Relaxed structures from a DFT study of N on C's site at the Si core of the Lomer edge dislocation in SiC (F-43m)

They can include metastable forms and reference structures, such as a clean host or a free molecule. Learned potentials proposed many of the starting structures, and made any amorphous part.

The defect in the dipole's cell (C279NSi280, net moment 0.9 μB), relaxed in r2SCAN:
560
Lattice="15.3561 -15.482 -1.5404 15.3562 15.482 1.5401 0 0 12.3218" pbc="T T T"
Si 15.316 -13.818 0
C 13.918 -12.651 0
C 16.973 -12.725 0
Si 15.75 -9.396 0.001
Si 18.832 -9.442 0.001
Si 12.738 -9.32 0.001
Si 9.729 -9.211 0
C 20.433 -8.353 0
C 14.276 -8.265 0.001
C 17.315 -8.306 0.001
C 8.186 -8.197 0
C 11.268 -8.207 0.001
Si 6.649 -5.174 0.001
Si 9.727 -5.161 0.004
Si 12.737 -5.072 0.001
Si 15.735 -4.989 0.001
Si 18.822 -4.949 0.001
Si 21.966 -4.882 0.001
Si 25.119 -4.881 0
C 8.174 -4.165 0.007
C 11.193 -4.057 0.001
C 5.195 -4.046 0.008
C 14.163 -3.906 0.001
C 17.215 -3.861 0.001
C 20.339 -3.791 0.001
C 26.749 -3.789 0
C 23.543 -3.693 0
Si 7.053 -1.032 -0.014
Si 9.348 -1.044 -0.001
Si 4.177 -0.672 -0.008
Si 12.202 -0.676 -0.001
Si 1.127 -0.58 -0.002
Si 15.251 -0.583 0
Si 18.354 -0.517 0.001
Si 28.734 -0.515 0
Si 21.548 -0.368 0.001
Si 25.537 -0.366 0
C 15.071 -14.904 1.54
Si 14.075 -11.563 1.541
Si 17.126 -11.63 1.541
C 18.763 -10.563 1.541
C 15.666 -10.489 1.541
C 12.677 -10.374 1.541
Si 8.188 -7.191 1.541
Si 11.273 -7.188 1.541
Si 14.289 -7.196 1.541
Si 17.328 -7.192 1.541
Si 20.436 -7.201 1.541
Si 23.543 -7.204 1.54
C 6.641 -6.181 1.541
C 9.73 -6.175 1.541
C 12.776 -6.118 1.541
C 15.788 -6.083 1.541
C 18.868 -6.075 1.541
C 21.989 -6.036 1.541
Si 8.202 -3.187 1.54
Si 5.25 -3.025 1.54
Si 11.127 -3.021 1.541
Si 14.042 -2.822 1.541
Si 17.096 -2.758 1.541
Si 20.254 -2.666 1.541
Si 26.832 -2.666 1.54
Si 23.541 -2.537 1.541
N 6.783 -2.071 1.539
C 9.587 -2.053 1.54
C 3.971 -1.752 1.54
C 12.436 -1.757 1.54
C 15.461 -1.67 1.541
C 18.559 -1.612 1.541
C 28.535 -1.61 1.54
C 21.771 -1.481 1.541
C 25.319 -1.479 1.54
Si 6.247 1.446 1.54
Si 10.137 1.44 1.54
Si 3.052 1.601 1.541
Si 13.325 1.599 1.54
Si 16.414 1.661 1.54
Si 19.434 1.756 1.541
Si 27.651 1.758 1.54
Si 22.253 2.082 1.541
Si 24.832 2.083 1.541
C 8.181 2.409 1.54
C 4.787 2.652 1.541
C 11.591 2.656 1.539
C 14.759 2.759 1.539
C 17.812 2.83 1.54
C 20.699 3.046 1.541
C 26.387 3.047 1.54
C 23.543 3.32 1.541
Si 6.623 5.948 1.54
Si 9.751 5.946 1.54
Si 12.899 6.039 1.539
Si 15.98 6.085 1.54
Si 18.991 6.159 1.54
Si 22.001 6.269 1.541
C 8.187 7.111 1.54
C 11.297 7.13 1.54
C 14.416 7.179 1.54
C 17.455 7.219 1.54
C 20.46 7.273 1.54
Si 18.998 10.412 1.544
Si 12.909 10.533 1.54
Si 15.998 10.493 1.54
C 14.52 11.624 1.54
C 17.574 11.579 1.54
Si 15.316 -13.819 3.081
C 13.918 -12.651 3.081
C 16.973 -12.725 3.08
Si 15.75 -9.396 3.081
Si 18.832 -9.442 3.081
Si 12.738 -9.32 3.081
Si 9.729 -9.211 3.081
C 20.433 -8.353 3.081
C 14.276 -8.265 3.081
C 17.315 -8.306 3.081
C 8.186 -8.197 3.081
C 11.268 -8.207 3.081
Si 6.649 -5.173 3.08
Si 9.727 -5.161 3.078
Si 12.737 -5.072 3.081
Si 15.735 -4.989 3.082
Si 18.822 -4.949 3.081
Si 21.966 -4.882 3.081
Si 25.119 -4.881 3.08
C 8.175 -4.164 3.074
C 11.193 -4.057 3.081
C 5.194 -4.046 3.073
C 14.163 -3.906 3.081
C 17.215 -3.861 3.081
C 20.339 -3.791 3.081
C 26.749 -3.789 3.08
C 23.543 -3.693 3.081
Si 7.053 -1.033 3.093
Si 9.349 -1.045 3.082
Si 4.177 -0.673 3.088
Si 12.202 -0.676 3.082
Si 1.127 -0.58 3.082
Si 15.251 -0.583 3.081
Si 18.354 -0.517 3.081
Si 28.734 -0.515 3.081
Si 21.548 -0.368 3.081
Si 25.537 -0.366 3.081
C 5.904 0.356 3.064
C 10.468 0.377 3.079
C 2.804 0.515 3.08
C 13.574 0.517 3.08
C 16.662 0.577 3.08
C 19.759 0.673 3.081
C 27.33 0.674 3.081
C 22.724 1.067 3.081
C 24.362 1.068 3.081
Si 8.186 3.585 3.081
Si 4.912 3.765 3.081
Si 11.465 3.765 3.08
Si 14.605 3.852 3.08
Si 17.654 3.916 3.08
Si 20.606 4.096 3.081
Si 26.479 4.098 3.081
Si 23.543 4.283 3.081
C 6.597 4.784 3.081
C 9.776 4.782 3.08
C 12.968 4.922 3.079
C 16.065 4.994 3.08
C 19.052 5.107 3.081
C 22.012 5.267 3.081
C 25.073 5.268 3.081
Si 11.294 8.28 3.08
Si 14.403 8.29 3.08
Si 17.442 8.285 3.08
Si 20.457 8.288 3.081
C 9.743 9.447 3.08
C 12.864 9.409 3.08
C 15.945 9.402 3.08
C 18.958 9.366 3.08
Si 14.639 12.724 3.08
Si 17.698 12.658 3.08
C 16.284 13.816 3.08
C 15.069 -14.904 4.621
Si 14.075 -11.563 4.621
Si 17.126 -11.63 4.621
C 18.764 -10.565 4.62
C 15.666 -10.49 4.621
C 12.677 -10.374 4.621
Si 8.187 -7.187 4.621
Si 11.272 -7.186 4.62
Si 14.289 -7.196 4.621
Si 17.328 -7.192 4.622
Si 20.436 -7.201 4.621
Si 23.543 -7.205 4.621
C 6.641 -6.176 4.62
C 9.729 -6.171 4.618
C 12.776 -6.118 4.621
C 15.788 -6.083 4.622
C 18.868 -6.076 4.622
C 21.989 -6.036 4.621
Si 8.191 -3.176 4.625
Si 5.245 -3.015 4.626
Si 11.129 -3.016 4.623
Si 14.045 -2.822 4.622
Si 17.098 -2.758 4.622
Si 20.255 -2.666 4.622
Si 26.83 -2.666 4.621
Si 23.54 -2.536 4.621
C 6.771 -2.053 4.605
C 9.602 -2.049 4.621
C 3.93 -1.758 4.622
C 12.446 -1.758 4.621
C 15.465 -1.67 4.621
C 18.56 -1.612 4.622
C 28.53 -1.61 4.621
C 21.772 -1.481 4.621
C 25.317 -1.48 4.621
Si 6.248 1.435 4.622
Si 10.139 1.438 4.623
Si 3.051 1.599 4.622
Si 13.327 1.599 4.621
Si 16.415 1.661 4.621
Si 19.435 1.756 4.621
Si 27.65 1.758 4.621
Si 22.253 2.083 4.622
Si 24.832 2.083 4.621
C 8.185 2.406 4.62
C 4.788 2.647 4.616
C 11.592 2.656 4.619
C 14.76 2.759 4.62
C 17.813 2.83 4.62
C 20.699 3.046 4.621
C 26.387 3.047 4.621
C 23.543 3.32 4.621
Si 6.623 5.947 4.621
Si 9.751 5.946 4.62
Si 12.9 6.039 4.62
Si 15.98 6.085 4.62
Si 18.991 6.159 4.621
Si 22.001 6.269 4.621
C 8.187 7.111 4.621
C 11.297 7.13 4.62
C 14.416 7.179 4.62
C 17.455 7.219 4.62
C 20.46 7.273 4.621
Si 18.998 10.412 4.617
Si 12.909 10.533 4.62
Si 15.998 10.493 4.62
C 14.52 11.624 4.62
C 17.574 11.579 4.62
Si 15.315 -13.818 6.161
C 13.917 -12.651 6.162
C 16.971 -12.724 6.161
Si 15.75 -9.397 6.162
Si 18.833 -9.444 6.162
Si 12.738 -9.319 6.161
Si 9.729 -9.21 6.161
C 20.433 -8.354 6.161
C 14.277 -8.265 6.161
C 17.316 -8.307 6.162
C 8.186 -8.195 6.161
C 11.268 -8.205 6.161
Si 6.648 -5.164 6.162
Si 9.728 -5.161 6.162
Si 12.738 -5.071 6.162
Si 15.735 -4.989 6.162
Si 18.823 -4.95 6.162
Si 21.966 -4.882 6.162
Si 25.118 -4.881 6.161
C 8.186 -4.176 6.16
C 5.179 -4.058 6.16
C 11.196 -4.058 6.161
C 14.165 -3.907 6.162
C 17.216 -3.861 6.162
C 20.34 -3.792 6.162
C 26.747 -3.79 6.161
C 23.543 -3.693 6.161
Si 7.041 -1.036 6.161
Si 9.341 -1.037 6.164
Si 4.177 -0.674 6.164
Si 12.203 -0.675 6.162
Si 1.124 -0.581 6.162
Si 15.252 -0.583 6.162
Si 18.354 -0.517 6.162
Si 28.732 -0.515 6.161
Si 21.548 -0.368 6.162
Si 25.536 -0.366 6.161
C 5.899 0.375 6.16
C 10.477 0.377 6.16
C 2.8 0.516 6.161
C 13.577 0.517 6.16
C 16.664 0.577 6.161
C 19.759 0.673 6.161
C 27.328 0.675 6.161
C 22.724 1.067 6.162
C 24.362 1.068 6.161
Si 8.187 3.583 6.161
Si 4.913 3.761 6.16
Si 11.466 3.764 6.16
Si 14.605 3.852 6.16
Si 17.654 3.916 6.161
Si 20.606 4.096 6.162
Si 26.479 4.098 6.161
Si 23.542 4.284 6.162
C 6.597 4.782 6.161
C 9.776 4.782 6.16
C 12.969 4.922 6.159
C 16.065 4.994 6.16
C 19.052 5.107 6.161
C 22.012 5.268 6.162
C 25.073 5.268 6.162
Si 11.293 8.28 6.16
Si 14.403 8.29 6.16
Si 17.444 8.287 6.159
Si 20.458 8.291 6.161
C 9.742 9.447 6.161
C 12.864 9.409 6.16
C 15.945 9.402 6.16
C 18.959 9.369 6.158
Si 14.634 12.725 6.161
Si 17.687 12.662 6.163
C 16.268 13.814 6.161
C 15.069 -14.904 7.701
Si 14.075 -11.563 7.702
Si 17.126 -11.63 7.702
C 18.763 -10.565 7.703
C 15.666 -10.489 7.702
C 12.676 -10.373 7.702
Si 8.187 -7.185 7.702
Si 11.273 -7.187 7.702
Si 14.289 -7.196 7.702
Si 17.328 -7.193 7.702
Si 20.436 -7.201 7.702
Si 23.542 -7.205 7.701
C 6.64 -6.176 7.702
C 9.732 -6.175 7.702
C 12.777 -6.118 7.702
C 15.789 -6.083 7.702
C 18.868 -6.076 7.702
C 21.988 -6.036 7.702
Si 8.19 -3.174 7.702
Si 5.248 -3.015 7.701
Si 11.129 -3.015 7.702
Si 14.045 -2.821 7.702
Si 17.098 -2.758 7.702
Si 20.255 -2.666 7.702
Si 26.829 -2.666 7.701
Si 23.54 -2.536 7.702
C 6.772 -2.051 7.702
C 9.604 -2.05 7.702
C 3.93 -1.758 7.701
C 12.447 -1.758 7.701
C 15.466 -1.67 7.702
C 18.561 -1.612 7.702
C 28.529 -1.61 7.701
C 21.772 -1.481 7.702
C 25.316 -1.479 7.701
Si 6.241 1.44 7.701
Si 10.142 1.438 7.701
Si 3.05 1.601 7.702
Si 13.328 1.599 7.701
Si 16.415 1.661 7.701
Si 19.435 1.756 7.702
Si 27.65 1.758 7.701
Si 22.253 2.083 7.702
Si 24.832 2.084 7.702
C 8.185 2.409 7.701
C 4.783 2.653 7.702
C 11.594 2.657 7.7
C 14.761 2.76 7.7
C 17.813 2.831 7.701
C 20.699 3.047 7.702
C 26.386 3.048 7.702
C 23.543 3.321 7.702
Si 6.623 5.946 7.701
Si 9.751 5.945 7.701
Si 12.9 6.039 7.7
Si 15.981 6.085 7.7
Si 18.991 6.16 7.701
Si 22.001 6.271 7.702
C 8.187 7.111 7.701
C 11.297 7.13 7.7
C 14.416 7.179 7.7
C 17.455 7.22 7.7
C 20.46 7.275 7.701
Si 18.994 10.41 7.702
Si 12.907 10.533 7.701
Si 15.996 10.493 7.701
C 14.516 11.623 7.701
C 17.567 11.576 7.701
Si 15.316 -13.818 9.241
C 13.918 -12.651 9.242
C 16.972 -12.725 9.242
Si 15.75 -9.396 9.242
Si 18.831 -9.442 9.242
Si 12.738 -9.318 9.242
Si 9.729 -9.209 9.242
C 20.433 -8.353 9.242
C 14.276 -8.264 9.242
C 17.315 -8.306 9.242
C 8.186 -8.195 9.242
C 11.268 -8.205 9.243
Si 6.648 -5.164 9.241
Si 9.728 -5.161 9.241
Si 12.738 -5.071 9.242
Si 15.735 -4.989 9.242
Si 18.823 -4.949 9.242
Si 21.966 -4.882 9.242
Si 25.118 -4.881 9.241
C 8.186 -4.176 9.243
C 5.179 -4.058 9.243
C 11.196 -4.058 9.242
C 14.165 -3.907 9.242
C 17.216 -3.861 9.242
C 20.34 -3.791 9.242
C 26.747 -3.79 9.241
C 23.543 -3.693 9.242
Si 7.041 -1.035 9.241
Si 9.341 -1.036 9.239
Si 4.176 -0.674 9.239
Si 12.203 -0.675 9.24
Si 1.124 -0.581 9.241
Si 15.252 -0.583 9.242
Si 18.354 -0.517 9.242
Si 28.732 -0.515 9.241
Si 21.548 -0.368 9.242
Si 25.536 -0.366 9.242
C 5.9 0.375 9.243
C 10.478 0.377 9.241
C 2.8 0.516 9.242
C 13.577 0.517 9.241
C 16.664 0.577 9.241
C 19.759 0.673 9.242
C 27.328 0.675 9.242
C 22.724 1.067 9.242
C 24.362 1.068 9.242
Si 8.186 3.583 9.24
Si 4.913 3.761 9.243
Si 11.466 3.764 9.24
Si 14.606 3.852 9.241
Si 17.654 3.917 9.241
Si 20.606 4.097 9.242
Si 26.478 4.099 9.242
Si 23.542 4.284 9.242
C 6.597 4.782 9.242
C 9.776 4.782 9.241
C 12.969 4.922 9.24
C 16.066 4.995 9.241
C 19.052 5.108 9.242
C 22.012 5.268 9.242
C 25.073 5.269 9.242
Si 11.293 8.28 9.241
Si 14.403 8.29 9.241
Si 17.442 8.286 9.241
Si 20.457 8.293 9.242
C 9.742 9.447 9.241
C 12.863 9.408 9.241
C 15.943 9.401 9.241
C 18.954 9.366 9.242
Si 14.633 12.724 9.241
Si 17.688 12.661 9.241
C 16.267 13.813 9.241
C 15.071 -14.904 10.782
Si 14.075 -11.563 10.782
Si 17.126 -11.63 10.782
C 18.763 -10.563 10.783
C 15.666 -10.489 10.782
C 12.677 -10.374 10.782
Si 8.187 -7.188 10.782
Si 11.272 -7.185 10.784
Si 14.289 -7.196 10.782
Si 17.328 -7.192 10.782
Si 20.436 -7.201 10.782
Si 23.543 -7.204 10.781
C 6.641 -6.176 10.782
C 9.728 -6.171 10.785
C 12.776 -6.117 10.783
C 15.788 -6.083 10.783
C 18.868 -6.075 10.783
C 21.989 -6.036 10.782
Si 8.191 -3.176 10.777
Si 5.245 -3.015 10.776
Si 11.129 -3.016 10.78
Si 14.045 -2.822 10.782
Si 17.097 -2.758 10.782
Si 20.255 -2.666 10.783
Si 26.83 -2.666 10.781
Si 23.54 -2.536 10.782
C 6.771 -2.053 10.797
C 9.601 -2.049 10.783
C 3.93 -1.758 10.781
C 12.445 -1.758 10.782
C 15.465 -1.67 10.782
C 18.56 -1.612 10.782
C 28.53 -1.61 10.781
C 21.771 -1.481 10.782
C 25.316 -1.479 10.782
Si 6.249 1.436 10.779
Si 10.14 1.438 10.779
Si 3.051 1.6 10.781
Si 13.327 1.599 10.78
Si 16.415 1.661 10.781
Si 19.435 1.756 10.782
Si 27.65 1.758 10.782
Si 22.253 2.083 10.782
Si 24.832 2.084 10.782
C 8.183 2.406 10.782
C 4.788 2.647 10.788
C 11.592 2.656 10.781
C 14.76 2.76 10.781
C 17.813 2.83 10.781
C 20.699 3.046 10.782
C 26.387 3.048 10.782
C 23.543 3.321 10.782
Si 6.623 5.947 10.782
Si 9.751 5.946 10.781
Si 12.9 6.04 10.781
Si 15.981 6.086 10.782
Si 18.991 6.16 10.782
Si 22.001 6.271 10.782
C 8.187 7.111 10.782
C 11.297 7.13 10.781
C 14.416 7.179 10.781
C 17.455 7.221 10.783
C 20.46 7.275 10.782
Si 18.994 10.41 10.781
Si 12.907 10.533 10.781
Si 15.996 10.493 10.781
C 14.516 11.623 10.781
C 17.567 11.576 10.781
C 5.904 0.357 12.338
C 10.468 0.378 12.323
C 2.804 0.516 12.323
C 13.574 0.517 12.321
C 16.662 0.577 12.322
C 19.759 0.673 12.322
C 27.33 0.674 12.322
C 22.724 1.067 12.322
C 24.362 1.068 12.322
Si 8.185 3.585 12.321
Si 4.912 3.765 12.323
Si 11.465 3.765 12.321
Si 14.605 3.852 12.321
Si 17.654 3.916 12.322
Si 20.606 4.096 12.322
Si 26.479 4.098 12.322
Si 23.542 4.284 12.322
C 6.597 4.784 12.322
C 9.776 4.782 12.321
C 12.968 4.922 12.321
C 16.065 4.994 12.321
C 19.052 5.107 12.322
C 22.012 5.267 12.322
C 25.073 5.268 12.322
Si 11.293 8.28 12.321
Si 14.403 8.29 12.321
Si 17.444 8.287 12.323
Si 20.458 8.291 12.322
C 9.742 9.447 12.322
C 12.864 9.409 12.322
C 15.945 9.402 12.322
C 18.959 9.37 12.325
Si 14.633 12.725 12.321
Si 17.687 12.662 12.319
C 16.268 13.814 12.322
